Relaxed structures from a DFT study of the aqueous cleavage of the Si-Si bond of Si(GeH3)(SiH3)(OH)-SiH3 (a cluster model of SiGe) by water; 3 further explicit waters

They can include metastable forms and fragments. Learned potentials proposed many of the starting structures.

The reactants' complex (1 Ge, 18 H, 5 O and 3 Si atoms, singlet), relaxed in B3LYP-D4 in a continuum of water:
27
pbc="F F F"
O -1.307 0.41 0.063
Si -0.787 -1.032 -0.614
Si -1.335 -0.932 -2.893
Ge 1.591 -1.29 -0.38
Si -1.842 -2.858 0.431
O -0.285 2.706 -1.04
O 2.207 2.509 0.074
O -0.779 0.667 2.642
O 1.716 1.719 2.64
H -1.136 0.519 1.047
H -0.687 0.247 -3.53
H -2.805 -0.824 -3.095
H -0.852 -2.164 -3.57
H 2.028 -1.099 1.088
H 2.365 -0.268 -1.243
H 2.021 -2.704 -0.828
H -1.499 -2.902 1.878
H -1.391 -4.128 -0.198
H -3.323 -2.769 0.308
H -0.287 2.574 -2.001
H -0.714 1.896 -0.672
H 1.328 2.584 -0.377
H 2.649 1.77 -0.371
H -0.72 -0.21 3.052
H 0.143 1.038 2.683
H 1.791 2.513 3.192
H 1.909 2.027 1.716

The products' complex (1 Ge, 18 H, 5 O and 3 Si atoms, singlet), relaxed in B3LYP-D4 in a continuum of water:
27
pbc="F F F"
O 1.888 -0.963 -1.281
Si 1.237 -0.361 0.119
Si 3.017 -0.255 1.648
Ge 0.25 1.792 -0.342
Si -1.112 0.309 3.509
O -2.385 -1.24 -0.147
O -2.155 -0.16 -2.634
O 0.471 -0.369 -3.544
O 0.113 -1.374 0.776
H -0.167 1.207 2.806
H 3.618 -1.601 1.866
H 4.082 0.648 1.134
H 2.562 0.268 2.963
H -1.258 1.831 -0.014
H 0.417 2.19 -1.826
H 0.927 2.898 0.5
H -2.242 -0.034 2.614
H -1.641 1.011 4.707
H -0.411 -0.923 3.942
H 1.407 -0.786 -2.126
H -2.33 -0.841 -1.054
H -2.727 -0.591 -3.287
H -1.242 -0.252 -2.991
H 0.758 0.495 -3.884
H 0.593 -0.984 -4.285
H -0.825 -1.333 0.438
H -2.845 -0.579 0.393

An intermediate (1 Ge, 18 H, 5 O and 3 Si atoms, singlet), relaxed in B3LYP-D4 in a continuum of water:
27
pbc="F F F"
O -0.954 1.517 0.099
Si 0.364 0.666 -0.642
Si 1.994 1.874 -1.84
Ge 0.662 -1.73 -0.767
Si -0.996 0.487 -2.786
O 1.107 -1.132 2.795
O -1.255 -1.799 2.547
O -2.346 0.422 2.102
O 1.191 0.701 0.957
H -1.63 1.828 -0.52
H 2.599 0.993 -2.882
H 1.399 3.032 -2.574
H 3.128 2.428 -1.039
H -0.629 -2.486 -0.343
H 0.901 -2.155 -2.241
H 1.81 -2.375 0.06
H -1.976 -0.653 -2.849
H -1.854 1.686 -3.098
H -0.178 0.307 -4.032
H -2.288 0.999 2.88
H 1.189 -0.421 2.075
H 1.717 -1.841 2.536
H -1.341 -2.326 1.73
H -1.809 0.87 1.388
H -1.735 -0.881 2.369
H -0.204 -1.566 2.663
H 1.135 1.556 1.413

An intermediate (1 Ge, 18 H, 5 O and 3 Si atoms, singlet), relaxed in B3LYP-D4 in a continuum of water:
27
pbc="F F F"
O -1.035 -0.298 0.764
Si -0.133 -1.53 0.144
Si 1.841 -1.865 1.392
Ge -1.527 -3.469 -0.007
Si 0.88 1.895 2.07
O 0.291 -1.027 -1.413
O -2.509 1.358 -0.814
O 1.244 3.003 -1.488
O -0.468 1.295 -2.332
H -0.468 0.441 1.242
H 1.537 -1.942 2.845
H 2.839 -0.788 1.159
H 2.46 -3.157 0.984
H -2.846 -3.137 -0.737
H -1.873 -4 1.4
H -0.821 -4.601 -0.783
H 1.87 2.494 1.066
H 0.371 3.213 2.635
H 1.901 1.576 3.151
H 0.759 -1.635 -2.007
H 1.447 2.833 -0.544
H -3.298 0.938 -1.193
H -2.129 0.698 -0.179
H -0.109 0.392 -2.052
H 0.921 3.918 -1.518
H -1.344 1.396 -1.79
H 0.2 2.001 -1.992
